Relaxed structures from a DFT study of Ag on Hf's site in HfO2 (P21/c)

They can include metastable forms and reference structures, such as a clean host or a free molecule. Learned potentials proposed many of the starting structures, and made any amorphous part.

A periodic cell (AgHf47O96, charge -1), relaxed in r2SCAN:
144
Lattice="-4.2421 10.3633 -5.2226 4.2421 10.3633 5.2226 11.0983 -5.1817 -5.2226" pbc="T T T"
Hf 7.84 2.42 -8.915
Hf 7.755 7.552 -8.927
O 6.156 6.447 -7.951
O 6.664 3.951 -7.736
O 6.652 9.117 -7.716
O 3.359 6.918 -7.022
O 8.435 6.975 -6.992
O 8.389 1.824 -6.944
Hf 5.111 2.804 -6.753
Hf -0.018 7.995 -6.748
Hf 5.08 7.996 -6.746
Hf 7.298 0.202 -6.295
Hf 2.193 5.406 -6.296
Hf 7.262 5.428 -6.329
Hf 2.184 10.578 -6.313
Hf 7.308 10.575 -6.293
Ag 9.924 2.759 -6.117
O 9.069 4.525 -6.119
O 3.931 9.524 -6.055
O -1.15 9.559 -6.106
O 9.038 -0.854 -6.048
O 3.933 4.327 -6.049
O 9.043 9.525 -6.032
O 0.61 6.515 -5.352
O 10.84 -3.857 -5.334
O 10.9 1.218 -5.297
O 5.73 1.337 -5.316
O 5.719 6.536 -5.333
O 10.848 6.519 -5.326
O 0.638 11.712 -5.334
O 5.741 11.71 -5.331
O 10.86 11.702 -5.331
O 1.128 9.016 -5.168
O 6.241 3.854 -5.123
O 6.231 9.037 -5.108
O 8.052 0.853 -4.395
O 2.935 6.045 -4.414
O 8.02 6.05 -4.394
O -2.183 11.232 -4.404
O 2.933 11.221 -4.411
O 8.049 11.223 -4.39
Hf 9.772 -0.246 -4.122
Hf 4.639 4.974 -4.14
Hf 9.751 5.024 -4.119
Hf -0.438 10.107 -4.109
Hf 4.645 10.142 -4.131
Hf 9.794 10.163 -4.128
Hf 9.774 15.323 -4.143
Hf 12.017 2.34 -3.667
Hf 6.868 2.377 -3.7
Hf 12.003 7.548 -3.707
Hf 1.703 7.578 -3.66
Hf 6.865 7.575 -3.69
Hf 1.747 12.73 -3.699
Hf 6.872 12.739 -3.691
O -1.607 8.623 -3.604
O 8.604 3.456 -3.462
O 8.593 -1.754 -3.438
O 3.491 3.441 -3.438
O 3.53 8.602 -3.446
O 8.606 8.637 -3.429
O -1.63 13.827 -3.425
O 3.488 13.799 -3.437
O 8.604 13.804 -3.429
O 0.311 6.313 -2.772
O 5.3 1.251 -2.721
O 10.414 1.256 -2.716
O 5.314 6.432 -2.72
O 10.405 6.449 -2.72
O 5.301 11.614 -2.718
O 10.439 11.613 -2.698
O 0.148 11.659 -2.717
O 5.299 16.794 -2.728
O 0.855 9.214 -2.62
O 5.803 -1.255 -2.524
O 0.69 3.856 -2.483
O 5.799 3.923 -2.502
O 10.903 3.935 -2.495
O 5.815 9.115 -2.493
O 10.916 9.104 -2.502
O 0.684 14.296 -2.498
O 5.791 14.286 -2.495
O 2.495 1.745 -1.794
O 7.609 1.744 -1.801
O 12.728 1.727 -1.782
O 2.528 6.916 -1.783
O 7.61 6.924 -1.786
O 12.714 6.908 -1.791
O 2.487 12.081 -1.8
O 7.612 12.101 -1.783
O 2.481 17.294 -1.775
Hf -0.888 2.792 -1.517
Hf 4.226 2.804 -1.523
Hf 9.339 2.807 -1.53
Hf 4.223 7.994 -1.53
Hf 9.335 7.997 -1.527
Hf -0.895 13.173 -1.52
Hf 4.212 13.167 -1.525
Hf 1.345 0.214 -1.084
Hf 1.338 5.397 -1.141
Hf 6.437 5.398 -1.089
Hf 11.55 5.393 -1.083
Hf 1.296 10.547 -1.143
Hf 6.437 10.584 -1.082
Hf 1.33 15.759 -1.077
O 3.07 4.323 -0.825
O 8.173 4.332 -0.83
O 13.27 4.311 -0.817
O 3.057 9.509 -0.821
O 8.173 9.518 -0.822
O 3.055 14.688 -0.837
O 4.875 6.52 -0.11
O 9.975 6.52 -0.113
O 4.859 11.699 -0.108
O 0.244 3.826 0.116
O 10.471 3.846 0.117
O 5.37 3.85 0.113
O 0.227 9.004 0.139
O 5.364 9.029 0.114
O 10.477 9.03 0.104
O 0.247 14.204 0.111
O 5.365 14.204 0.113
O 0.242 19.395 0.099
O 2.077 6.04 0.81
O 7.169 6.026 0.826
O 12.28 6.028 0.82
O 2.035 11.183 0.824
O 7.166 11.206 0.829
O 2.046 16.351 0.852
Hf 3.794 4.964 1.085
Hf 8.896 4.958 1.091
Hf 3.776 10.143 1.083
Hf 8.896 10.144 1.092
Hf 3.804 15.326 1.1
Hf 11.104 7.545 1.521
Hf 6 7.555 1.524
Hf 5.996 12.733 1.529
O 2.616 8.622 1.802
O 7.741 8.605 1.769
O 2.633 13.78 1.787
O 4.427 6.436 2.5
O 4.428 11.594 2.503
O 4.928 9.097 2.722
Hf 3.372 7.986 3.712

A periodic cell (AgHf47O96, charge -2, net moment 1 μB), relaxed in r2SCAN:
144
Lattice="-4.2421 10.3633 -5.2226 4.2421 10.3633 5.2226 11.0983 -5.1817 -5.2226" pbc="T T T"
Hf 7.753 7.552 -8.925
O 6.158 6.45 -7.957
O 6.658 3.946 -7.736
O 6.654 9.128 -7.724
O 8.339 1.74 -7.029
O 3.361 6.917 -7.019
O 8.425 7.003 -6.988
Hf 5.111 2.802 -6.758
Hf 5.089 7.994 -6.753
Hf -0.013 7.995 -6.749
Ag 10.023 2.735 -6.353
Hf 7.295 0.205 -6.312
Hf 2.195 5.404 -6.295
Hf 7.295 5.421 -6.311
Hf 2.186 10.577 -6.313
Hf 7.304 10.587 -6.302
O 9.049 4.555 -6.07
O 3.93 9.52 -6.055
O -1.146 9.561 -6.11
O 9.04 -0.859 -6.041
O 3.927 4.326 -6.047
O 9.042 9.536 -6.042
O 10.837 -3.865 -5.337
O 5.728 1.333 -5.322
O 0.614 6.516 -5.35
O 5.713 6.539 -5.328
O 10.857 6.541 -5.327
O 0.637 11.708 -5.334
O 5.73 11.709 -5.325
O 10.861 11.703 -5.334
O 10.953 1.191 -5.22
O 1.129 9.013 -5.167
O 6.233 3.848 -5.12
O 6.232 9.038 -5.113
O 8.043 0.846 -4.398
O 2.935 6.041 -4.412
O 8.007 6.052 -4.362
O -2.182 11.232 -4.404
O 2.931 11.214 -4.41
O 8.033 11.224 -4.397
Hf 9.758 4.982 -4.157
Hf 9.785 -0.221 -4.131
Hf 4.647 4.974 -4.143
Hf -0.442 10.105 -4.112
Hf 4.648 10.139 -4.133
Hf 9.779 10.161 -4.133
Hf 9.776 15.324 -4.141
Hf 6.876 2.373 -3.705
Hf 12.002 2.361 -3.693
Hf 11.998 7.548 -3.71
Hf 1.71 7.573 -3.661
Hf 6.861 7.571 -3.692
Hf 1.747 12.721 -3.692
Hf 6.867 12.74 -3.689
Hf 12.06 12.759 -3.696
O -1.627 8.627 -3.619
O 8.597 -1.754 -3.437
O 3.494 3.441 -3.435
O 8.601 3.446 -3.449
O 3.53 8.598 -3.447
O 8.6 8.637 -3.43
O -1.625 13.827 -3.43
O 3.489 13.794 -3.44
O 8.59 13.815 -3.427
O 0.308 6.315 -2.764
O 5.3 1.251 -2.723
O 10.403 1.265 -2.696
O 5.31 6.431 -2.717
O 10.408 6.441 -2.728
O 5.296 11.613 -2.719
O 10.352 11.608 -2.722
O 0.144 11.651 -2.714
O 5.302 16.795 -2.728
O 0.852 9.207 -2.625
O 5.806 -1.253 -2.522
O 0.693 3.86 -2.478
O 5.799 3.925 -2.503
O 10.899 3.923 -2.482
O 5.81 9.119 -2.493
O 10.914 9.102 -2.506
O 0.69 14.291 -2.497
O 5.784 14.287 -2.492
O 2.498 1.745 -1.791
O 7.602 1.743 -1.797
O 12.728 1.732 -1.79
O 2.528 6.918 -1.783
O 7.6 6.935 -1.772
O 12.716 6.904 -1.795
O 2.487 12.08 -1.801
O 7.598 12.111 -1.779
O 2.492 17.293 -1.78
Hf -0.887 2.796 -1.513
Hf 4.229 2.806 -1.522
Hf 9.337 2.807 -1.526
Hf 4.224 7.994 -1.527
Hf 9.337 7.988 -1.531
Hf -0.897 13.177 -1.52
Hf 4.206 13.161 -1.524
Hf 1.342 0.212 -1.084
Hf 1.336 5.405 -1.106
Hf 6.439 5.398 -1.089
Hf 11.544 5.392 -1.093
Hf 1.285 10.532 -1.121
Hf 6.439 10.584 -1.082
Hf 1.332 15.76 -1.08
O 3.073 4.32 -0.819
O 8.172 4.335 -0.826
O 13.263 4.309 -0.816
O 3.07 9.517 -0.824
O 8.175 9.521 -0.828
O 3.058 14.684 -0.837
O 4.886 6.522 -0.111
O 9.972 6.509 -0.117
O 4.869 11.703 -0.108
O 0.251 3.804 0.113
O 5.379 3.845 0.11
O 10.467 3.844 0.122
O 5.37 9.03 0.115
O 10.463 9.011 0.106
O 0.247 14.216 0.111
O 5.365 14.206 0.118
O 0.231 19.401 0.093
O 0.319 9.075 0.182
O 7.169 6.022 0.832
O 12.279 6.029 0.814
O 2.136 6.073 0.814
O 2.073 11.227 0.816
O 7.169 11.205 0.831
O 2.058 16.359 0.826
Hf 3.802 4.965 1.087
Hf 8.897 4.958 1.094
Hf 3.779 10.146 1.082
Hf 8.901 10.142 1.087
Hf 3.805 15.324 1.104
Hf 11.114 7.546 1.519
Hf 6.004 7.557 1.525
Hf 5.999 12.736 1.533
O 2.631 8.632 1.806
O 7.746 8.604 1.767
O 2.627 13.797 1.797
O 4.441 6.435 2.505
O 4.435 11.596 2.505
O 4.941 9.098 2.723
Hf 3.365 7.991 3.705

A periodic cell (AgHf47O96, charge -3), relaxed in r2SCAN:
144
Lattice="-4.2421 10.3633 -5.2226 4.2421 10.3633 5.2226 11.0983 -5.1817 -5.2226" pbc="T T T"
Hf 7.752 7.553 -8.925
O 6.165 6.454 -7.962
O 6.656 3.947 -7.742
O 6.661 9.135 -7.729
O 8.244 1.724 -7.048
O 3.365 6.919 -7.018
O 8.432 7.008 -6.99
Hf 5.12 2.795 -6.764
Hf -0.009 7.998 -6.755
Hf 5.101 7.989 -6.761
Hf 7.296 0.213 -6.318
Hf 2.201 5.403 -6.301
Hf 7.336 5.404 -6.293
Hf 2.192 10.576 -6.32
Hf 7.302 10.596 -6.308
O -1.118 9.597 -6.152
O 3.936 9.522 -6.063
O 9.047 -0.854 -6.04
O 3.929 4.323 -6.049
O 9.051 4.546 -6.032
O 9.04 9.541 -6.05
O 0.624 6.516 -5.363
O 10.839 -3.863 -5.337
O 5.719 1.329 -5.317
O 5.714 6.537 -5.327
O 10.861 6.56 -5.327
O 0.641 11.71 -5.334
O 5.722 11.709 -5.316
O 10.868 11.706 -5.328
O 10.972 1.192 -5.164
O 1.139 9.009 -5.185
O 6.234 3.841 -5.119
O 6.235 9.037 -5.117
O 8.026 0.827 -4.381
O 2.948 6.041 -4.421
O -2.176 11.235 -4.407
O 2.93 11.207 -4.41
O 8.017 11.221 -4.402
O 7.999 6.051 -4.337
Hf 9.765 4.948 -4.18
Hf 4.66 4.974 -4.151
Hf 9.795 -0.194 -4.137
Hf -0.428 10.12 -4.136
Hf 4.654 10.141 -4.138
Hf 9.768 10.159 -4.133
Hf 9.78 15.325 -4.139
Hf 6.883 2.369 -3.708
Hf 11.99 2.385 -3.701
Hf 11.995 7.547 -3.711
Hf 1.735 7.57 -3.682
Hf 6.859 7.567 -3.694
O -1.617 8.618 -3.729
Hf 1.748 12.717 -3.686
Hf 6.866 12.741 -3.683
Hf 12.062 12.745 -3.681
O 3.55 8.587 -3.46
O 8.607 -1.761 -3.442
O 3.498 3.444 -3.437
O 8.602 3.435 -3.435
O 8.597 8.633 -3.43
O -1.625 13.835 -3.434
O 3.491 13.786 -3.443
O 8.579 13.825 -3.425
O 0.355 6.285 -2.797
O 5.298 1.253 -2.722
O 10.392 1.271 -2.672
O 5.309 6.43 -2.715
O 10.415 6.436 -2.729
O 0.904 9.239 -2.667
O 5.292 11.612 -2.717
O 10.256 11.6 -2.74
O 0.135 11.654 -2.715
O 5.308 16.798 -2.733
O 5.812 -1.25 -2.529
O 0.694 3.855 -2.471
O 5.801 3.928 -2.503
O 5.812 9.124 -2.492
O 10.914 9.101 -2.511
O 0.696 14.293 -2.497
O 5.777 14.29 -2.488
O 10.892 3.908 -2.45
O 7.593 1.749 -1.788
O 12.733 1.732 -1.792
O 2.496 1.76 -1.784
O 2.53 6.93 -1.788
O 7.593 6.944 -1.759
O 12.721 6.899 -1.796
O 2.485 12.079 -1.802
O 7.582 12.125 -1.769
O 2.496 17.299 -1.772
Hf -0.886 2.802 -1.509
Hf 4.229 2.814 -1.523
Hf 9.334 2.806 -1.514
Ag -0.877 7.916 -1.464
Hf 4.227 7.996 -1.526
Hf 9.341 7.984 -1.533
Hf -0.893 13.181 -1.52
Hf 4.204 13.153 -1.524
Hf 1.345 0.211 -1.085
Hf 1.328 5.424 -1.082
Hf 6.441 5.399 -1.088
Hf 11.542 5.39 -1.095
Hf 1.276 10.52 -1.1
Hf 6.443 10.586 -1.079
Hf 1.333 15.762 -1.076
O 3.072 4.331 -0.819
O 8.169 4.34 -0.82
O 13.258 4.307 -0.812
O 3.078 9.521 -0.825
O 8.178 9.527 -0.834
O 3.062 14.683 -0.843
O 4.894 6.527 -0.111
O 9.969 6.499 -0.12
O 4.878 11.707 -0.106
O 0.259 3.8 0.109
O 5.378 3.845 0.109
O 10.462 3.843 0.135
O 5.375 9.032 0.117
O 10.447 8.991 0.108
O 0.25 14.224 0.109
O 5.37 14.204 0.118
O 0.226 19.409 0.089
O 0.397 9.16 0.276
O 7.164 6.014 0.843
O 12.279 6.029 0.812
O 2.175 6.111 0.806
O 7.168 11.199 0.842
O 2.113 11.271 0.804
O 2.065 16.349 0.827
Hf 3.803 4.971 1.087
Hf 8.897 4.959 1.098
Hf 3.782 10.15 1.083
Hf 8.907 10.141 1.085
Hf 3.809 15.309 1.097
Hf 11.125 7.55 1.514
Hf 6.006 7.559 1.527
Hf 6.003 12.739 1.539
O 2.65 8.64 1.817
O 7.755 8.591 1.755
O 2.627 13.803 1.805
O 4.45 6.435 2.511
O 4.444 11.592 2.509
O 4.957 9.096 2.727
Hf 3.366 7.995 3.708
